Relaxed crystal structures

Ce2Ni2Cd (P4/mbm), relaxed in PBE:
{"group": "P4/mbm", "cell": {"a": 7.565, "c": 3.613}, "sites": [["Ce", "4g", 0.1703, 0.6703, 0], ["Ni", "4h", 0.3748, 0.8748, 0.5], ["Cd", "2b", 0, 0, 0.5]]}
